Relaxed crystal structures

Li4VI6F (Cm), relaxed in r2SCAN+U+rVV10:
{"group": "Cm", "cell": {"a": 13.401, "b": 8.089, "c": 7.874, "beta": 124.89}, "sites": [["Li", "2a", 0, 0, 0], ["Li", "2a", 0.1813, 0, 0.9131], ["Li", "4b", 0.2596, 0.1832, 0.3142], ["V", "2a", 0.4362, 0, 0.9145], ["I", "2a", 0.1923, 0, 0.5678], ["I", "2a", 0.6693, 0, 0.2676], ["I", "4b", 0.3768, 0.2485, 0.0901], ["I", "4b", 0.4852, 0.2408, 0.7182], ["F", "2a", 0.1743, 0, 0.1422]]}

CsVI3 (P63/mmc), relaxed in r2SCAN+U+rVV10:
{"group": "P6_3/mmc", "cell": {"a": 8.11, "c": 6.765}, "sites": [["Cs", "2d", "1/3", "2/3", 0.75], ["V", "2a", 0, 0, 0], ["I", "6h", 0.1642, 0.3284, 0.25]]}

LiVI3 (R3c), relaxed in r2SCAN+U+rVV10:
{"group": "R3c", "cell": {"a": 7.208, "c": 19.775}, "sites": [["Li", "6a", 0, 0, 0.31], ["V", "6a", 0, 0, -0.0091], ["I", "18b", 0.0164, 0.3418, 0.07]]}

LiVI3 (P6322), relaxed in r2SCAN+U+rVV10:
{"group": "P6_322", "cell": {"a": 7.22, "c": 6.703}, "sites": [["V", "2b", 0, 0, 0.25], ["Li", "2c", "1/3", "2/3", 0.25], ["I", "6g", 0.3213, 0, 0]]}

CrVI2Cl2 (C2/c), relaxed in r2SCAN+U+rVV10:
{"group": "C2/c", "cell": {"a": 11.311, "b": 9.931, "c": 7.747, "beta": 131.19}, "sites": [["V", "4a", 0, 0, 0], ["Cr", "4d", 0.25, 0.25, 0.5], ["Cl", "8f", 0.8059, 0.0104, 0.062], ["I", "8f", 0.9788, 0.284, 0.9725]]}

CrVI2Br2 (C2/c), relaxed in r2SCAN+U+rVV10:
{"group": "C2/c", "cell": {"a": 11.313, "b": 10.601, "c": 7.902, "beta": 131.66}, "sites": [["V", "4a", 0, 0, 0], ["Cr", "4d", 0.25, 0.25, 0.5], ["Br", "8f", 0.7856, 0.0075, 0.0446], ["I", "8f", 0.9822, 0.2674, 0.9775]]}

CrVI3Cl (C2/c), relaxed in r2SCAN+U+rVV10:
{"group": "C2/c", "cell": {"a": 7.878, "b": 14.055, "c": 6.873, "beta": 104.88}, "sites": [["V", "4a", 0, 0, 0], ["Cr", "4c", 0.25, 0.25, 0], ["I", "4e", 0, 0.1637, 0.25], ["I", "8f", 0.2662, 0.0727, 0.8265], ["Cl", "4e", 0, 0.6966, 0.25]]}

CrVI2Br2 (C2/c), relaxed in r2SCAN+U+rVV10:
{"group": "C2/c", "cell": {"a": 7.895, "b": 13.868, "c": 6.587, "beta": 98.68}, "sites": [["V", "4a", 0, 0, 0], ["Cr", "4c", 0.25, 0.25, 0], ["Br", "4e", 0, 0.1506, 0.25], ["I", "8f", 0.262, 0.0779, 0.7952], ["Br", "4e", 0, 0.6829, 0.25]]}

NaVI3 (R3c), relaxed in r2SCAN+U+rVV10:
{"group": "R3c", "cell": {"a": 7.549, "c": 19.867}, "sites": [["Na", "6a", 0, 0, 0.31], ["V", "6a", 0, 0, 0.0022], ["I", "18b", 0.0414, 0.3357, 0.0833]]}
